Relaxed structures: I-42d CuInS2(101) on I-42d SiO2(110)

3 cells of CuInS2(101) on 4 of SiO2(110), with [11-1] along [1-10]; the film is strained by +2.0% and −3.2% in the plane and +1.0% along its normal. The learned potential PET-MAD placed the film on the substrate, for up to three pairs of terminations. DFT then relaxed up to 6 Å on each side of the interface, with the rest of the substrate held and the rest of the film rigid, and the same atoms of each slab alone.

The strained slab of I-42d CuInS2(101) alone (30 Cu, 30 In and 60 S atoms), relaxed in r2SCAN+rVV10:
120
Lattice="4.7502 5.0174 0 -10.5995 10.0349 0 0 0 38.4" pbc="T T F"
S 0.604 4.635 7.18
S -4.513 6.305 7.179
S -4.878 12.997 7.18
S -2.545 3.082 8.379
In 0.308 6.617 8.444
In -4.808 8.286 8.444
S -2.911 9.772 8.38
In -9.925 9.961 8.445
S -8.028 11.446 8.379
In 1.722 3.592 9.068
In -3.395 5.264 9.068
In -3.76 11.953 9.068
S 3.561 5.07 9.993
S -1.557 6.742 9.993
S -6.673 8.414 9.993
Cu -1.805 2.256 10.376
Cu -2.171 8.946 10.376
Cu -7.289 10.618 10.376
S 0.067 3.495 10.97
S -5.05 5.168 10.971
S -5.416 11.857 10.97
Cu -0.381 5.641 11.636
Cu -5.498 7.314 11.636
Cu -5.864 14.003 11.636
S 1.481 6.907 12.118
S -3.636 8.58 12.117
S -8.752 10.252 12.118
In 1.267 2.493 12.877
In -3.85 4.166 12.877
In -4.216 10.856 12.877
S 3.349 3.72 13.478
S -1.768 5.392 13.478
S -6.884 7.065 13.478
In 2.595 5.982 14.126
In -2.521 7.654 14.126
In -7.638 9.327 14.126
S -0.214 2.336 14.865
S -0.58 9.026 14.865
S -5.697 10.698 14.865
Cu -0.855 4.479 15.384
Cu -5.971 6.152 15.384
Cu -6.337 12.841 15.384
S 0.921 5.83 15.955
S -4.196 7.502 15.955
S -9.312 9.175 15.955
Cu 0.837 1.293 16.625
Cu 0.471 7.983 16.625
Cu -4.646 9.656 16.625
S -2.387 4.194 17.075
S -2.754 10.884 17.075
S -7.87 12.557 17.075
In 2.13 4.798 17.852
In -2.986 6.471 17.852
In -8.103 8.143 17.852
S -0.538 1.008 18.453
S -0.904 7.697 18.453
S -6.021 9.37 18.453
In -1.292 3.269 19.102
In -1.658 9.959 19.102
In -6.774 11.632 19.102
S 0.649 4.641 19.841
S -4.467 6.313 19.841
S -4.833 13.003 19.841
Cu 0.009 6.784 20.359
Cu -5.108 8.457 20.359
Cu -10.225 10.129 20.359
S -2.966 3.117 20.931
S -3.333 9.807 20.931
S -8.449 11.48 20.931
Cu 1.7 3.598 21.6
Cu -3.416 5.271 21.6
Cu -3.782 11.961 21.6
S 3.592 4.827 22.05
S -1.524 6.499 22.05
S -6.641 8.172 22.05
In -1.757 2.086 22.828
In -2.123 8.776 22.828
In -7.24 10.448 22.828
S 0.325 3.312 23.428
S -4.792 4.985 23.428
S -5.158 11.675 23.428
In -0.428 5.574 24.077
In -5.545 7.247 24.077
In -5.911 13.937 24.077
S 1.513 6.946 24.816
S -3.604 8.618 24.816
S -8.721 10.291 24.816
Cu 1.238 2.399 25.334
Cu -3.879 4.072 25.334
Cu -4.245 10.762 25.334
S 3.013 3.75 25.906
S -2.103 5.422 25.906
S -7.22 7.095 25.906
Cu 2.587 5.907 26.559
Cu -2.529 7.58 26.559
Cu -7.646 9.252 26.559
S -0.276 2.096 27.036
S -0.643 8.786 27.036
S -5.759 10.458 27.036
In -0.903 4.359 27.792
In -6.02 6.032 27.792
In -6.386 12.722 27.792
S 1.161 5.649 28.343
S -3.955 7.322 28.343
S -9.072 8.994 28.343
In 0.701 1.178 29.165
In 0.334 7.868 29.165
In -4.782 9.54 29.165
S -2.46 4.355 29.75
S -2.827 11.045 29.75
S -7.943 12.717 29.75
Cu 2.582 5.034 29.932
Cu -2.534 6.707 29.932
Cu -7.651 8.379 29.932
Cu -1.511 2.627 30.581
Cu -1.878 9.317 30.581
Cu -6.994 10.989 30.581
S -0.583 0.832 31.221
S -0.95 7.522 31.221
S -6.066 9.194 31.221

The interface (30 Cu, 30 In, 88 O, 60 S and 44 Si atoms), relaxed in r2SCAN+rVV10:
252
Lattice="4.7502 5.0174 0 -10.5995 10.0349 0 0 0 57.6" pbc="T T F"
O 0.726 2.079 7.094
O -4.573 7.096 7.094
O 0.452 7.096 7.094
O -4.848 12.114 7.094
Si 1.906 2.477 7.95
Si -3.394 7.495 7.95
Si 1.631 7.495 7.95
Si -3.669 12.512 7.95
O -2.53 3.944 8.228
O 2.495 3.944 8.228
O -7.83 8.961 8.228
O -2.805 8.961 8.228
O -2.566 6.505 8.916
O 2.459 6.505 8.916
O -7.865 11.522 8.916
O -2.84 11.522 8.916
Si -2.771 4.988 9.439
Si 2.254 4.988 9.439
Si -8.07 10.005 9.439
Si -3.045 10.005 9.439
O -4.275 4.742 9.971
O 0.75 4.742 9.971
O -9.574 9.76 9.971
O -4.549 9.76 9.971
O -1.76 4.736 10.666
O 3.265 4.736 10.666
O -7.06 9.754 10.666
O -2.035 9.754 10.666
Si -5.288 5.017 11.193
Si -0.263 5.017 11.193
Si -10.588 10.035 11.193
Si -5.563 10.035 11.193
O 0.188 1.528 11.68
O -5.112 6.546 11.68
O -0.087 6.546 11.68
O -5.386 11.563 11.68
O 0.05 4.034 12.432
O -5.25 9.051 12.432
O -0.225 9.051 12.432
O -5.524 14.069 12.432
Si -0.137 2.509 12.922
Si -5.437 7.526 12.922
Si -0.412 7.526 12.922
Si -5.712 12.544 12.922
O -1.65 2.238 13.413
O -6.95 7.255 13.413
O -1.925 7.256 13.413
O -7.224 12.273 13.413
O 0.863 2.238 14.159
O -4.437 7.255 14.159
O 0.588 7.255 14.159
O -4.712 12.273 14.159
Si -2.65 2.509 14.65
Si 2.375 2.509 14.65
Si -7.95 7.526 14.65
Si -2.925 7.526 14.65
O -2.462 4.034 15.141
O 2.563 4.034 15.141
O -7.762 9.051 15.141
O -2.737 9.051 15.141
O -2.6 6.543 15.886
O 2.425 6.543 15.886
O -7.899 11.56 15.886
O -2.874 11.56 15.886
Si -2.787 5.017 16.377
Si 2.238 5.017 16.377
Si -8.087 10.035 16.377
Si -3.062 10.035 16.377
O -4.3 4.747 16.868
O 0.725 4.747 16.868
O -9.599 9.764 16.868
O -4.574 9.764 16.868
O -1.787 4.747 17.613
O 3.238 4.747 17.613
O -7.087 9.764 17.613
O -2.062 9.764 17.613
Si 0 0 18.104
Si -5.3 5.017 18.104
Si -0.275 5.017 18.104
Si -5.574 10.035 18.104
O 0.188 1.525 18.595
O -5.112 6.543 18.595
O -0.087 6.543 18.595
O -5.387 11.56 18.595
O 0.05 4.034 19.341
O -5.25 9.051 19.341
O -0.225 9.051 19.341
O -5.524 14.069 19.341
Si -0.137 2.509 19.832
Si -5.437 7.526 19.832
Si -0.412 7.526 19.832
Si -5.712 12.544 19.832
O -1.93 7.179 20.25
O -6.943 7.168 20.273
O -1.647 2.309 20.38
O -7.198 12.248 20.406
O -4.704 12.299 21.045
O 0.877 2.222 21.064
O -4.434 7.287 21.071
O 0.583 7.311 21.091
Si -2.894 7.524 21.489
Si -3.185 12.506 21.496
Si 2.095 7.529 21.631
Si -8.224 12.437 21.646
O -2.569 9.051 21.909
O -7.604 8.989 21.974
O 2.585 3.882 22.258
O -2.46 3.98 22.29
O -2.578 6.58 22.747
O -2.992 11.505 22.731
O 2.41 6.448 22.779
O -7.98 11.385 22.86
Si -3.073 9.963 23.143
Si -8.012 9.829 23.295
Si 2.309 4.973 23.409
Si -2.728 5.118 23.401
O -4.572 9.506 23.478
O -9.504 9.329 23.717
O 0.834 4.728 24.03
O -4.232 4.937 23.98
O -5.593 7.198 24.282
O -2.068 9.838 24.417
O -6.96 9.478 24.492
O 3.413 4.875 24.595
O -1.686 5.098 24.632
Si -5.481 8.793 24.611
Si -5.469 5.657 24.723
Si -5.668 14.579 25.047
Si -0.173 5.284 25.184
O 0.243 6.752 25.707
O -4.749 8.924 26.021
O -9.658 10.581 25.996
S -5.696 12.684 26.211
S -4.991 5.491 26.806
Cu 1.699 6.304 26.812
S 0.033 3.94 26.86
Cu -3.757 7.482 26.866
Cu -8.712 8.904 26.919
Cu 0.081 8.241 27.349
Cu 0.536 1.785 27.457
Cu -4.823 9.914 27.656
S -1.906 7.314 27.981
S 3.321 5.803 28.074
S -6.942 9.07 28.081
In -6.734 13.414 28.397
In -1.323 4.97 28.619
In -6.354 6.711 28.589
S 1.827 2.196 29.247
S -3.42 3.768 29.241
S -3.696 10.606 29.336
In 2.036 6.546 30.037
In -3.022 8.274 29.971
In -8.194 9.961 30.024
S -5.413 13.599 30.581
S 0.093 5.175 30.683
S -4.955 6.879 30.666
Cu 0.847 3.061 31.153
Cu -4.278 4.743 31.158
Cu -4.711 11.527 31.224
S -0.954 1.735 31.766
S -1.32 8.425 31.766
S -6.436 10.098 31.766
Cu 4.246 4.599 32.435
Cu -0.87 6.271 32.435
Cu -5.987 7.944 32.435
S 2.355 3.371 32.885
S -2.762 5.043 32.885
S -3.128 11.733 32.885
In -2.163 2.767 33.663
In -2.529 9.456 33.663
In -7.646 11.129 33.663
S 0.505 6.557 34.263
S -4.611 8.23 34.263
S -9.728 9.902 34.263
In 1.259 4.295 34.912
In -3.858 5.968 34.912
In -4.224 12.658 34.912
S -0.682 2.924 35.651
S -1.049 9.614 35.651
S -6.165 11.287 35.651
Cu -0.041 0.781 36.169
Cu -0.408 7.471 36.169
Cu -5.524 9.143 36.169
S 2.933 4.448 36.741
S -2.183 6.12 36.741
S -7.3 7.793 36.741
Cu -1.733 3.967 37.41
Cu -2.1 10.656 37.41
Cu -7.216 12.329 37.41
S 1.125 7.756 37.86
S -3.991 9.428 37.86
S -9.108 11.101 37.86
In 1.724 5.479 38.638
In -3.392 7.151 38.638
In -8.509 8.824 38.638
S -0.358 4.252 39.238
S -5.474 5.925 39.238
S -5.841 12.615 39.238
In 0.396 1.991 39.887
In 0.029 8.68 39.887
In -5.087 10.353 39.887
S 3.205 5.637 40.626
S -1.912 7.309 40.626
S -7.028 8.982 40.626
Cu -1.271 5.166 41.145
Cu -6.387 6.838 41.145
Cu -6.754 13.528 41.145
S -3.046 3.815 41.716
S -3.412 10.505 41.716
S -8.529 12.178 41.716
Cu 2.154 6.679 42.386
Cu -2.963 8.351 42.386
Cu -8.079 10.024 42.386
S 0.262 5.451 42.836
S -4.854 7.123 42.836
S -5.221 13.813 42.836
In 0.861 3.174 43.613
In -4.256 4.846 43.613
In -4.622 11.536 43.613
S -1.221 1.947 44.214
S -1.587 8.637 44.214
S -6.704 10.31 44.214
In 4.283 4.703 44.862
In -0.834 6.375 44.862
In -5.95 8.048 44.862
S 2.348 3.335 45.591
S -2.768 5.008 45.591
S -3.134 11.698 45.591
Cu -2.171 2.849 46.131
Cu -2.537 9.539 46.131
Cu -7.654 11.211 46.131
S 0.817 6.519 46.701
S -4.3 8.191 46.701
S -9.416 9.864 46.701
Cu 1.414 4.379 47.416
Cu -3.703 6.051 47.416
Cu -4.069 12.741 47.416
S -0.51 3.104 47.719
S -0.876 9.794 47.719
S -5.992 11.467 47.719
In -0.052 0.8 48.657
In -0.419 7.49 48.657
In -5.535 9.163 48.657
In -2.16 4.047 49.227
In -2.526 10.737 49.227
In -7.642 12.409 49.227
S 2.599 4.748 49.334
S -2.518 6.42 49.334
S -7.634 8.093 49.334
S 1.103 7.762 50.531
S -4.014 9.434 50.531
S -9.13 11.107 50.531

The strained slab of I-42d CuInS2(101) alone (30 Cu, 30 In and 60 S atoms), relaxed in r2SCAN+rVV10:
120
Lattice="4.7502 5.0174 0 -10.5995 10.0349 0 0 0 38.4" pbc="T T F"
S -0.32 4.084 7.172
S -5.436 5.756 7.172
S -5.803 12.446 7.172
Cu 1.507 4.994 7.774
Cu -3.609 6.667 7.774
Cu -8.726 8.339 7.774
Cu 0.208 2.391 8.479
Cu -0.158 9.081 8.479
Cu -5.275 10.753 8.479
S 3.325 5.743 8.64
S -1.791 7.415 8.64
S -6.908 9.088 8.64
In -1.22 5.02 9.25
In -6.336 6.692 9.25
In -6.703 13.382 9.25
S 1.785 2.19 10.021
S -3.332 3.862 10.021
S -3.698 10.552 10.021
In 2.091 6.58 10.653
In -3.025 8.252 10.653
In -8.142 9.925 10.653
S 0.135 5.236 11.359
S -4.981 6.909 11.358
S -5.348 13.599 11.358
Cu 0.804 3.11 11.892
Cu -4.313 4.783 11.892
Cu -4.679 11.473 11.892
S -0.964 1.747 12.459
S -1.33 8.437 12.459
S -6.447 10.109 12.459
Cu 4.236 4.611 13.129
Cu -0.88 6.283 13.129
Cu -5.997 7.956 13.129
S 2.345 3.382 13.578
S -2.772 5.055 13.578
S -3.138 11.745 13.578
In -2.173 2.778 14.356
In -2.539 9.468 14.356
In -7.656 11.14 14.356
S 0.495 6.569 14.956
S -4.621 8.242 14.956
S -9.738 9.914 14.956
In 1.249 4.307 15.605
In -3.868 5.98 15.605
In -4.234 12.669 15.605
S -0.692 2.936 16.344
S -1.059 9.626 16.344
S -6.175 11.298 16.344
Cu -0.052 0.792 16.863
Cu -0.418 7.482 16.863
Cu -5.534 9.155 16.863
S 2.923 4.459 17.434
S -2.193 6.132 17.434
S -7.31 7.804 17.434
Cu -1.743 3.978 18.104
Cu -2.11 10.668 18.104
Cu -7.226 12.341 18.104
S 1.115 7.767 18.553
S -4.002 9.44 18.553
S -9.118 11.112 18.553
In 1.714 5.49 19.331
In -3.403 7.163 19.331
In -8.519 8.836 19.331
S -0.368 4.264 19.932
S -5.485 5.936 19.932
S -5.851 12.626 19.932
In 0.385 2.002 20.58
In 0.019 8.692 20.58
In -5.097 10.364 20.58
S 3.195 5.648 21.319
S -1.922 7.321 21.319
S -7.038 8.993 21.319
Cu -1.281 5.177 21.838
Cu -6.398 6.85 21.838
Cu -6.764 13.54 21.838
S -3.056 3.827 22.409
S -3.423 10.517 22.409
S -8.539 12.189 22.409
Cu 2.144 6.691 23.079
Cu -2.973 8.363 23.079
Cu -8.089 10.036 23.079
S 0.252 5.462 23.529
S -4.865 7.135 23.529
S -5.231 13.825 23.529
In 0.851 3.186 24.307
In -4.266 4.858 24.307
In -4.632 11.548 24.307
S -1.231 1.959 24.907
S -1.598 8.649 24.907
S -6.714 10.321 24.907
In 4.272 4.715 25.555
In -0.844 6.387 25.555
In -5.961 8.06 25.555
S 2.338 3.347 26.284
S -2.778 5.019 26.284
S -3.145 11.709 26.284
Cu -2.181 2.861 26.824
Cu -2.547 9.551 26.824
Cu -7.664 11.223 26.824
S 0.806 6.531 27.394
S -4.31 8.203 27.394
S -9.427 9.875 27.394
Cu 1.404 4.391 28.11
Cu -3.713 6.063 28.11
Cu -4.079 12.753 28.11
S -0.52 3.116 28.412
S -0.886 9.806 28.412
S -6.003 11.478 28.412
In -0.062 0.812 29.351
In -0.429 7.502 29.351
In -5.545 9.174 29.351
In -2.17 4.058 29.921
In -2.536 10.748 29.921
In -7.653 12.421 29.921
S 2.589 4.759 30.027
S -2.528 6.432 30.027
S -7.644 8.104 30.027
S 1.093 7.773 31.225
S -4.024 9.446 31.225
S -9.141 11.118 31.225
